Relaxed structures from a DFT study of In on Mo's site at the 1/2⟨111⟩ screw dislocation in Mo (Im-3m)

They can include metastable forms and reference structures, such as a clean host or a free molecule. Learned potentials proposed many of the starting structures, and made any amorphous part.

The defect in the dipole's cell (InMo692), relaxed in PBEsol with the first 510 atoms held:
693
Lattice="26.8772 -24.396 1.3538 26.8772 24.396 -1.3538 0 0 8.1315" pbc="T T T"
Mo 27.551 21.079 -1.038
Mo 37.763 12.198 -0.619
Mo 14.741 12.197 -0.55
Mo 18.612 9.994 -0.378
Mo 18.611 14.401 -0.379
Mo 33.944 14.419 -0.445
Mo 18.619 5.584 -0.28
Mo 22.465 7.778 -0.258
Mo 30.125 7.75 -0.296
Mo 26.304 9.98 -0.275
Mo 22.466 12.197 -0.3
Mo 30.128 12.197 -0.337
Mo 26.304 14.414 -0.275
Mo 22.464 16.616 -0.258
Mo 30.125 16.645 -0.294
Mo 26.291 5.543 -0.197
Mo 26.291 18.851 -0.195
Mo 30.104 21.093 -0.162
Mo 18.591 1.157 -0.052
Mo 9.552 3.385 -0.087
Mo 22.445 3.35 -0.132
Mo 26.25 1.105 -0.048
Mo 26.25 23.29 -0.046
Mo 9.573 7.785 0.066
Mo 18.54 -3.298 0.217
Mo 14.756 -1.093 0.219
Mo 13.46 5.582 0.335
Mo 13.452 9.99 0.295
Mo 36.489 14.414 0.348
Mo 4.481 -1.073 0.375
Mo 50.574 -1.123 0.409
Mo 14.707 -5.544 0.492
Mo 8.275 1.167 0.533
Mo 17.328 7.789 0.514
Mo 17.321 12.197 0.467
Mo 32.672 12.197 0.495
Mo 32.671 16.646 0.538
Mo 37.745 -9.991 0.606
Mo 4.43 3.369 0.609
Mo 21.183 9.991 0.593
Mo 28.854 9.975 0.601
Mo 25.027 12.197 0.622
Mo 21.183 14.403 0.593
Mo 28.854 14.42 0.602
Mo 10.887 -7.77 0.749
Mo 13.476 1.164 0.683
Mo 17.332 3.379 0.684
Mo 28.844 5.531 0.683
Mo 21.181 5.573 0.682
Mo 25.023 7.767 0.661
Mo 25.022 16.627 0.661
Mo 21.18 18.821 0.681
Mo 28.843 18.864 0.685
Mo 10.882 -3.336 0.824
Mo 24.998 3.333 0.777
Mo 8.274 5.585 0.841
Mo 24.997 21.062 0.779
Mo 24.946 -1.106 0.948
Mo 21.143 1.14 0.86
Mo 7.066 -5.528 0.996
Mo 28.752 -3.35 1.032
Mo 17.288 -1.068 1.019
Mo 24.905 -18.852 1.096
Mo 24.905 -5.544 1.097
Mo 21.092 -3.304 1.065
Mo 12.16 3.405 1.129
Mo 12.16 7.783 1.13
Mo 32.578 -18.811 1.182
Mo 21.071 -16.646 1.194
Mo 28.732 -16.617 1.158
Mo 24.893 -14.415 1.175
Mo 21.069 -12.198 1.237
Mo 28.731 -12.198 1.2
Mo 24.893 -9.98 1.175
Mo 21.071 -7.75 1.196
Mo 28.732 -7.779 1.159
Mo 49.321 -3.351 1.222
Mo 7.031 -1.067 1.238
Mo 32.585 -14.402 1.279
Mo 17.252 -9.977 1.346
Mo 32.585 -9.994 1.279
Mo 17.254 -5.528 1.26
Mo 16.033 9.992 1.327
Mo 35.216 12.198 1.302
Mo 16.033 14.403 1.326
Mo 35.217 16.638 1.335
Mo 36.455 -12.198 1.45
Mo 13.438 -3.337 1.432
Mo 3.176 1.141 1.397
Mo 16.046 5.584 1.418
Mo 31.4 9.973 1.448
Mo 31.4 14.422 1.449
Mo 13.434 -12.198 1.52
Mo 13.433 -7.771 1.506
Mo 19.9 7.787 1.502
Mo 23.747 9.985 1.53
Mo 19.897 12.197 1.456
Mo 27.58 12.197 1.513
Mo 23.747 14.409 1.53
Mo 19.899 16.607 1.502
Mo 31.394 18.871 1.538
Mo 40.328 -9.991 1.648
Mo 10.846 1.166 1.581
Mo 6.988 3.379 1.576
Mo 19.891 3.368 1.649
Mo 23.737 5.558 1.61
Mo 27.576 7.757 1.552
Mo 27.576 16.637 1.553
Mo 23.736 18.836 1.611
Mo 16.045 1.166 1.726
Mo 27.551 3.316 1.671
Mo 27.551 21.079 1.672
Mo 27.5 -23.273 1.845
Mo 9.613 -5.544 1.763
Mo 27.5 -1.123 1.845
Mo 23.697 1.122 1.766
Mo 23.645 -21.079 1.938
Mo 23.645 -3.317 1.94
Mo 19.838 -1.074 1.882
Mo 10.861 5.582 1.923
Mo 27.46 -18.837 2
Mo 27.46 -5.559 2.001
Mo 5.78 -3.297 2.04
Mo 9.564 -1.092 2.039
Mo 23.621 -16.638 2.058
Mo 31.297 -16.608 2.109
Mo 27.449 -14.409 2.081
Mo 23.616 -12.198 2.098
Mo 27.449 -9.986 2.081
Mo 23.62 -7.758 2.059
Mo 31.297 -7.788 2.109
Mo 19.802 -5.525 2.075
Mo 15.989 -3.308 2.129
Mo 37.763 12.198 2.091
Mo 19.796 -14.423 2.162
Mo 31.3 -12.198 2.155
Mo 19.796 -9.974 2.163
Mo 1.927 -1.089 2.201
Mo 14.747 7.785 2.193
Mo 14.741 12.197 2.161
Mo 35.164 -14.403 2.285
Mo 15.981 -12.198 2.309
Mo 35.163 -9.993 2.284
Mo 15.98 -7.759 2.277
Mo 51.823 1.105 2.303
Mo 5.729 1.157 2.31
Mo 14.768 3.384 2.347
Mo 18.612 9.994 2.332
Mo 18.611 14.401 2.332
Mo 33.944 14.419 2.266
Mo 18.619 5.584 2.431
Mo 30.125 7.75 2.415
Mo 26.304 9.98 2.436
Mo 22.466 12.197 2.411
Mo 30.128 12.197 2.373
Mo 26.304 14.414 2.436
Mo 30.125 16.645 2.417
Mo 39.037 -12.198 2.483
Mo 12.16 -9.986 2.483
Mo 12.16 -5.555 2.483
Mo 12.159 -1.109 2.486
Mo 26.291 5.543 2.514
Mo 22.465 7.778 2.452
Mo 22.464 16.616 2.452
Mo 26.291 18.851 2.515
Mo 30.104 21.093 2.549
Mo 9.552 3.385 2.624
Mo 22.445 3.35 2.579
Mo 26.25 1.105 2.663
Mo 18.591 1.157 2.659
Mo 26.25 23.29 2.665
Mo 26.199 -21.062 2.832
Mo 8.331 -3.307 2.838
Mo 26.198 -3.333 2.834
Mo 22.392 -1.089 2.766
Mo 9.573 7.785 2.777
Mo 22.353 -18.865 2.926
Mo 30.016 -18.822 2.929
Mo 26.174 -16.628 2.949
Mo 26.174 -7.768 2.95
Mo 30.016 -5.574 2.929
Mo 22.352 -5.531 2.928
Mo 18.54 -3.298 2.928
Mo 14.756 -1.093 2.93
Mo 22.342 -14.42 3.009
Mo 30.013 -14.404 3.018
Mo 26.17 -12.198 2.989
Mo 22.342 -9.975 3.01
Mo 30.013 -9.992 3.018
Mo 13.46 5.582 3.046
Mo 13.452 9.99 3.005
Mo 33.869 -16.606 3.099
Mo 18.525 -12.198 3.116
Mo 33.875 -12.198 3.144
Mo 18.525 -7.75 3.074
Mo 4.481 -1.073 3.086
Mo 50.574 -1.123 3.12
Mo 36.489 14.414 3.059
Mo 14.707 -5.544 3.203
Mo 8.275 1.167 3.243
Mo 17.328 7.789 3.224
Mo 17.321 12.197 3.178
Mo 32.672 12.197 3.205
Mo 32.671 16.646 3.249
Mo 37.745 -14.406 3.317
Mo 14.708 -9.982 3.263
Mo 37.745 -9.991 3.316
Mo 4.43 3.369 3.32
Mo 21.183 9.991 3.303
Mo 28.854 9.975 3.312
Mo 25.027 12.197 3.332
Mo 21.183 14.403 3.303
Mo 28.854 14.42 3.313
Mo 13.476 1.164 3.394
Mo 17.332 3.379 3.394
Mo 28.844 5.531 3.393
Mo 21.181 5.573 3.393
Mo 25.023 7.767 3.371
Mo 25.022 16.627 3.372
Mo 21.18 18.821 3.392
Mo 28.844 18.864 3.396
Mo 10.887 -7.77 3.459
Mo 10.882 -3.336 3.535
Mo 24.998 3.333 3.488
Mo 24.997 21.062 3.489
Mo 21.143 1.14 3.571
Mo 8.274 5.585 3.552
Mo 28.753 -21.045 3.743
Mo 7.066 -5.528 3.707
Mo 28.752 -3.35 3.743
Mo 17.288 -1.068 3.73
Mo 24.946 -1.106 3.658
Mo 24.905 -18.852 3.806
Mo 24.905 -5.544 3.808
Mo 21.092 -3.304 3.775
Mo 12.16 3.405 3.839
Mo 12.16 7.783 3.84
Mo 32.578 -18.811 3.893
Mo 21.071 -16.646 3.905
Mo 28.732 -16.617 3.869
Mo 24.893 -14.415 3.885
Mo 21.069 -12.198 3.948
Mo 28.731 -12.198 3.911
Mo 24.893 -9.98 3.886
Mo 21.071 -7.75 3.906
Mo 28.732 -7.779 3.869
Mo 49.321 -3.351 3.932
Mo 7.031 -1.067 3.949
Mo 32.585 -14.402 3.989
Mo 32.585 -9.994 3.989
Mo 17.254 -5.528 3.97
Mo 16.033 9.992 4.037
Mo 35.216 12.198 4.013
Mo 16.033 14.403 4.036
Mo 35.217 16.638 4.045
Mo 17.253 -9.977 4.056
Mo 13.438 -3.337 4.143
Mo 3.176 1.141 4.108
Mo 16.046 5.584 4.129
Mo 13.434 -12.198 4.23
Mo 36.455 -12.198 4.161
Mo 13.433 -7.771 4.217
Mo 19.9 7.787 4.213
Mo 23.747 9.985 4.24
Mo 31.4 9.973 4.158
Mo 19.897 12.197 4.166
Mo 27.58 12.197 4.223
Mo 23.747 14.409 4.24
Mo 31.4 14.422 4.159
Mo 19.899 16.607 4.212
Mo 31.394 18.871 4.248
Mo 10.846 1.166 4.292
Mo 6.988 3.379 4.286
Mo 23.737 5.558 4.321
Mo 27.576 7.757 4.262
Mo 27.576 16.637 4.264
Mo 23.736 18.836 4.321
Mo 40.328 -9.991 4.359
Mo 16.045 1.166 4.437
Mo 27.551 3.316 4.381
Mo 19.891 3.368 4.359
Mo 27.551 21.079 4.383
Mo 9.613 -5.544 4.473
Mo 23.697 1.122 4.476
Mo 27.5 -23.273 4.556
Mo 23.645 -21.079 4.649
Mo 19.838 -1.074 4.593
Mo 27.5 -1.123 4.556
Mo 10.861 5.582 4.634
Mo 27.46 -18.837 4.71
Mo 27.46 -5.559 4.711
Mo 23.645 -3.317 4.651
Mo 9.564 -1.092 4.749
Mo 23.621 -16.638 4.768
Mo 31.297 -16.608 4.82
Mo 27.449 -14.409 4.792
Mo 23.616 -12.198 4.809
Mo 27.449 -9.986 4.792
Mo 23.62 -7.758 4.77
Mo 31.297 -7.788 4.819
Mo 19.802 -5.525 4.785
Mo 5.78 -3.298 4.751
Mo 15.989 -3.308 4.839
Mo 37.763 12.198 4.802
Mo 19.796 -14.423 4.873
Mo 31.3 -12.198 4.865
Mo 19.796 -9.974 4.874
Mo 1.927 -1.089 4.911
Mo 14.747 7.785 4.903
Mo 14.741 12.197 4.871
Mo 35.164 -14.403 4.996
Mo 15.981 -12.198 5.019
Mo 35.163 -9.993 4.995
Mo 15.98 -7.759 4.987
Mo 51.823 1.105 5.013
Mo 5.729 1.157 5.021
Mo 18.612 9.994 5.043
Mo 18.611 14.401 5.042
Mo 33.944 14.419 4.976
Mo 14.768 3.384 5.058
Mo 18.619 5.584 5.141
Mo 30.125 7.75 5.125
Mo 26.304 9.98 5.146
Mo 22.466 12.197 5.121
Mo 30.128 12.197 5.084
Mo 26.304 14.414 5.146
Mo 30.125 16.645 5.127
Mo 39.037 -12.198 5.193
Mo 12.16 -9.986 5.193
Mo 12.16 -5.555 5.193
Mo 12.159 -1.109 5.196
Mo 26.291 5.543 5.224
Mo 22.465 7.778 5.163
Mo 22.464 16.616 5.163
Mo 26.291 18.851 5.226
Mo 9.552 3.385 5.334
Mo 22.445 3.35 5.289
Mo 30.104 21.093 5.259
Mo 26.25 1.105 5.373
Mo 18.591 1.157 5.369
Mo 26.25 23.29 5.375
Mo 26.199 -21.062 5.543
Mo 8.331 -3.307 5.549
Mo 26.198 -3.333 5.544
Mo 22.392 -1.089 5.476
Mo 9.573 7.785 5.487
Mo 22.353 -18.865 5.636
Mo 30.016 -18.822 5.64
Mo 30.016 -5.574 5.639
Mo 22.352 -5.531 5.639
Mo 18.54 -3.298 5.638
Mo 14.756 -1.093 5.64
Mo 26.174 -16.628 5.66
Mo 22.342 -14.42 5.719
Mo 30.013 -14.404 5.729
Mo 26.17 -12.198 5.7
Mo 22.342 -9.975 5.72
Mo 30.013 -9.992 5.729
Mo 26.174 -7.768 5.661
Mo 13.452 9.99 5.716
Mo 33.869 -16.606 5.809
Mo 18.525 -12.198 5.827
Mo 18.525 -7.75 5.785
Mo 4.481 -1.073 5.796
Mo 50.574 -1.123 5.83
Mo 13.46 5.582 5.756
Mo 36.489 14.414 5.769
Mo 33.875 -12.198 5.854
Mo 14.707 -5.544 5.913
Mo 17.328 7.789 5.935
Mo 17.321 12.197 5.888
Mo 32.672 12.197 5.916
Mo 37.745 -14.406 6.027
Mo 14.708 -9.982 5.973
Mo 37.745 -9.991 6.027
Mo 8.275 1.167 5.954
Mo 4.43 3.369 6.03
Mo 21.183 9.991 6.014
Mo 28.854 9.975 6.022
Mo 25.027 12.197 6.043
Mo 21.183 14.403 6.014
Mo 28.854 14.42 6.024
Mo 32.671 16.646 5.96
Mo 13.476 1.164 6.105
Mo 17.332 3.379 6.105
Mo 28.844 5.531 6.104
Mo 21.181 5.573 6.103
Mo 25.023 7.767 6.082
Mo 25.022 16.627 6.083
Mo 21.18 18.821 6.103
Mo 28.844 18.864 6.107
Mo 10.887 -7.77 6.17
Mo 10.882 -3.336 6.245
Mo 24.998 3.333 6.198
Mo 24.997 21.062 6.2
Mo 21.143 1.14 6.281
Mo 8.274 5.585 6.262
Mo 7.066 -5.528 6.417
Mo 17.288 -1.068 6.44
Mo 24.946 -1.106 6.369
Mo 28.753 -21.045 6.454
Mo 24.905 -18.852 6.517
Mo 24.905 -5.544 6.518
Mo 28.752 -3.35 6.453
Mo 21.092 -3.304 6.486
Mo 32.578 -18.811 6.603
Mo 21.071 -16.646 6.615
Mo 28.732 -16.617 6.579
Mo 24.893 -14.415 6.596
Mo 28.731 -12.198 6.621
Mo 24.893 -9.98 6.596
Mo 21.071 -7.75 6.617
Mo 28.732 -7.779 6.58
Mo 49.321 -3.351 6.643
Mo 12.16 3.405 6.55
Mo 12.16 7.783 6.551
Mo 32.585 -14.402 6.7
Mo 21.069 -12.198 6.658
Mo 32.585 -9.994 6.7
Mo 17.254 -5.528 6.681
Mo 7.031 -1.067 6.659
Mo 16.033 9.992 6.748
Mo 35.216 12.198 6.724
Mo 16.033 14.403 6.747
Mo 17.253 -9.977 6.767
Mo 3.176 1.141 6.819
Mo 16.046 5.584 6.839
Mo 35.217 16.638 6.756
Mo 13.434 -12.198 6.941
Mo 36.455 -12.198 6.871
Mo 13.433 -7.771 6.927
Mo 13.438 -3.337 6.854
Mo 19.9 7.787 6.924
Mo 31.4 9.973 6.869
Mo 19.897 12.197 6.877
Mo 27.58 12.197 6.934
Mo 31.4 14.422 6.87
Mo 19.899 16.607 6.923
Mo 10.846 1.166 7.003
Mo 6.988 3.379 6.997
Mo 23.737 5.558 7.032
Mo 27.576 7.757 6.973
Mo 23.747 9.985 6.951
Mo 23.747 14.409 6.951
Mo 27.576 16.637 6.974
Mo 23.736 18.836 7.032
Mo 31.394 18.871 6.959
Mo 40.328 -9.991 7.069
Mo 16.045 1.166 7.148
Mo 27.551 3.316 7.092
Mo 19.891 3.368 7.07
Mo 9.613 -5.544 7.184
Mo 23.697 1.122 7.187
Mo 27.5 -23.273 7.266
Mo 19.838 -1.074 7.304
Mo 27.5 -1.123 7.266
Mo 10.861 5.582 7.345
Mo 23.645 -21.079 7.359
Mo 27.46 -18.837 7.421
Mo 27.46 -5.559 7.421
Mo 23.645 -3.317 7.361
Mo 23.621 -16.638 7.479
Mo 31.297 -16.608 7.53
Mo 27.449 -14.409 7.502
Mo 23.616 -12.198 7.519
Mo 27.449 -9.986 7.502
Mo 23.62 -7.758 7.48
Mo 31.297 -7.788 7.529
Mo 19.802 -5.525 7.496
Mo 5.78 -3.297 7.462
Mo 15.989 -3.308 7.55
Mo 9.564 -1.092 7.46
Mo 19.796 -14.423 7.583
Mo 31.3 -12.198 7.575
Mo 19.796 -9.974 7.584
Mo 1.927 -1.089 7.622
Mo 14.747 7.785 7.614
Mo 35.164 -14.403 7.705
Mo 15.981 -12.198 7.729
Mo 35.163 -9.993 7.705
Mo 15.98 -7.759 7.698
Mo 51.823 1.105 7.724
Mo 5.729 1.157 7.732
Mo 14.768 3.384 7.769
Mo 39.037 -12.198 7.903
Mo 12.16 -9.986 7.904
Mo 12.16 -5.555 7.904
Mo 12.159 -1.109 7.907
Mo 22.392 -1.089 8.187
Mo 26.199 -21.062 8.253
Mo 22.353 -18.865 8.346
Mo 30.016 -5.574 8.349
Mo 22.352 -5.531 8.349
Mo 8.33 -3.307 8.26
Mo 26.198 -3.333 8.254
Mo 30.016 -18.822 8.35
Mo 26.174 -16.628 8.37
Mo 22.342 -14.42 8.429
Mo 30.013 -14.404 8.439
Mo 26.17 -12.198 8.41
Mo 22.342 -9.975 8.43
Mo 30.013 -9.992 8.439
Mo 26.174 -7.768 8.371
Mo 33.869 -16.606 8.519
Mo 18.525 -12.198 8.537
Mo 18.525 -7.75 8.495
Mo 33.875 -12.198 8.564
Mo 37.745 -14.406 8.737
Mo 14.708 -9.982 8.684
Mo 28.753 -21.045 9.164
Mo 33.945 9.976 -0.443
Mo 30.099 3.305 -0.16
Mo 44.135 5.529 -0.105
Mo 40.377 3.351 0.024
Mo 33.86 -3.382 0.221
Mo 37.696 -1.158 0.197
Mo 40.31 7.767 0.15
Mo 46.769 -3.371 0.288
Mo 42.939 -1.172 0.349
Mo 36.49 5.541 0.412
Mo 36.49 9.981 0.35
Mo 46.725 1.072 0.518
Mo 32.672 7.75 0.54
Mo 37.737 -5.581 0.566
Mo 36.353 1.096 0.719
Mo 32.644 3.298 0.693
Mo 42.902 3.314 0.746
Mo 46.683 5.526 0.714
Mo 41.622 -7.785 0.833
Mo 28.798 1.088 0.849
Mo 42.855 7.756 0.916
Mo 41.648 -3.377 0.992
Mo 32.597 -1.161 0.961
Mo 45.496 -5.587 1.071
In 39.036 1.111 1.128
Mo 39.036 5.555 1.128
Mo 39.037 9.985 1.128
Mo 32.578 -5.586 1.181
Mo 17.253 -14.418 1.344
Mo 36.426 -3.376 1.259
Mo 45.477 -1.161 1.292
Mo 35.218 7.756 1.34
Mo 36.451 -7.785 1.419
Mo 49.275 1.088 1.406
Mo 41.72 1.094 1.531
Mo 35.172 3.315 1.507
Mo 31.391 5.526 1.54
Mo 45.429 3.297 1.561
Mo 40.337 -5.581 1.686
Mo 31.349 1.073 1.735
Mo 41.584 5.541 1.843
Mo 44.203 -7.791 1.865
Mo 35.134 -1.172 1.905
Mo 41.584 9.98 1.907
Mo 31.304 -3.371 1.966
Mo 44.214 -3.382 2.032
Mo 40.377 -1.158 2.057
Mo 37.764 7.767 2.106
Mo 35.152 -5.583 2.195
Mo 48.026 -1.144 2.21
Mo 37.696 3.351 2.231
Mo 33.944 9.978 2.267
Mo 44.187 1.065 2.357
Mo 47.975 3.304 2.415
Mo 33.939 5.529 2.36
Mo 39.037 -7.781 2.481
Mo 39.043 -3.404 2.486
Mo 33.879 1.063 2.614
Mo 30.1 3.304 2.551
Mo 44.133 5.528 2.606
Mo 42.923 -5.586 2.768
Mo 30.05 -1.143 2.754
Mo 40.3 3.307 2.754
Mo 33.862 -3.382 2.929
Mo 37.718 -1.162 2.934
Mo 40.309 7.767 2.859
Mo 46.769 -3.371 2.999
Mo 18.525 -16.646 3.069
Mo 33.87 -7.79 3.098
Mo 42.931 -1.175 3.066
Mo 36.482 5.551 3.129
Mo 36.489 9.983 3.06
Mo 46.729 1.072 3.231
Mo 37.737 -5.576 3.273
Mo 32.672 7.751 3.251
Mo 36.398 1.082 3.441
Mo 32.645 3.298 3.407
Mo 46.682 5.525 3.425
Mo 41.623 -7.786 3.544
Mo 42.874 3.309 3.463
Mo 28.8 1.088 3.559
Mo 42.856 7.757 3.628
Mo 41.651 -3.388 3.697
Mo 32.596 -1.159 3.674
Mo 45.495 -5.587 3.782
Mo 39.035 5.555 3.84
Mo 39.036 9.984 3.84
Mo 32.578 -5.586 3.891
Mo 38.972 1.121 3.933
Mo 36.429 -3.379 3.971
Mo 45.476 -1.16 4
Mo 17.252 -14.421 4.053
Mo 36.451 -7.785 4.13
Mo 49.272 1.088 4.116
Mo 35.216 7.762 4.052
Mo 41.632 1.084 4.248
Mo 35.19 3.306 4.219
Mo 45.422 3.294 4.268
Mo 31.392 5.526 4.252
Mo 40.337 -5.582 4.399
Mo 31.347 1.072 4.449
Mo 41.581 5.534 4.541
Mo 44.204 -7.791 4.576
Mo 35.137 -1.177 4.616
Mo 41.584 9.983 4.616
Mo 31.306 -3.369 4.676
Mo 44.211 -3.384 4.743
Mo 40.365 -1.17 4.739
Mo 37.763 7.768 4.815
Mo 35.151 -5.587 4.903
Mo 48.027 -1.145 4.922
Mo 37.74 3.346 4.916
Mo 33.945 9.976 4.978
Mo 44.173 1.063 5.062
Mo 47.975 3.305 5.126
Mo 33.941 5.53 5.071
Mo 39.037 -7.783 5.192
Mo 39.037 -3.405 5.192
Mo 33.901 1.064 5.322
Mo 30.099 3.306 5.26
Mo 44.132 5.53 5.315
Mo 42.922 -5.587 5.48
Mo 30.048 -1.144 5.464
Mo 40.335 3.346 5.469
Mo 33.863 -3.384 5.641
Mo 37.708 -1.17 5.645
Mo 40.311 7.767 5.573
Mo 46.768 -3.37 5.709
Mo 18.527 -16.645 5.778
Mo 33.869 -7.791 5.808
Mo 42.937 -1.178 5.768
Mo 36.493 5.534 5.847
Mo 36.49 9.983 5.773
Mo 46.727 1.071 5.937
Mo 37.736 -5.582 5.985
Mo 32.67 7.751 5.962
Mo 36.443 1.086 6.135
Mo 32.652 3.295 6.117
Mo 46.682 5.526 6.134
Mo 42.884 3.306 6.167
Mo 41.623 -7.785 6.254
Mo 28.802 1.088 6.271
Mo 42.857 7.761 6.336
Mo 41.644 -3.379 6.411
Mo 32.599 -1.159 6.385
Mo 45.495 -5.587 6.492
Mo 39.101 1.121 6.454
Mo 39.039 5.555 6.547
Mo 39.038 9.984 6.549
Mo 32.578 -5.586 6.602
Mo 36.423 -3.387 6.685
Mo 45.478 -1.159 6.711
Mo 17.252 -14.42 6.764
Mo 36.451 -7.785 6.84
Mo 49.274 1.088 6.827
Mo 35.218 7.757 6.759
Mo 41.676 1.08 6.941
Mo 35.2 3.31 6.921
Mo 45.429 3.298 6.978
Mo 31.393 5.525 6.961
Mo 40.336 -5.577 7.111
Mo 31.345 1.073 7.154
Mo 44.204 -7.791 7.286
Mo 35.143 -1.174 7.319
Mo 41.591 5.551 7.258
Mo 41.585 9.982 7.328
Mo 31.304 -3.371 7.386
Mo 40.355 -1.162 7.45
Mo 44.211 -3.382 7.455
Mo 37.765 7.767 7.529
Mo 35.15 -5.585 7.616
Mo 48.025 -1.143 7.631
Mo 37.774 3.308 7.632
Mo 44.195 1.063 7.77
Mo 47.974 3.304 7.835
Mo 33.941 5.528 7.781
Mo 39.037 -7.782 7.902
Mo 39.03 -3.404 7.897
Mo 33.886 1.065 8.027
Mo 42.922 -5.584 8.188
Mo 30.048 -1.143 8.175
Mo 18.525 -16.646 8.49
Mo 33.87 -7.79 8.519
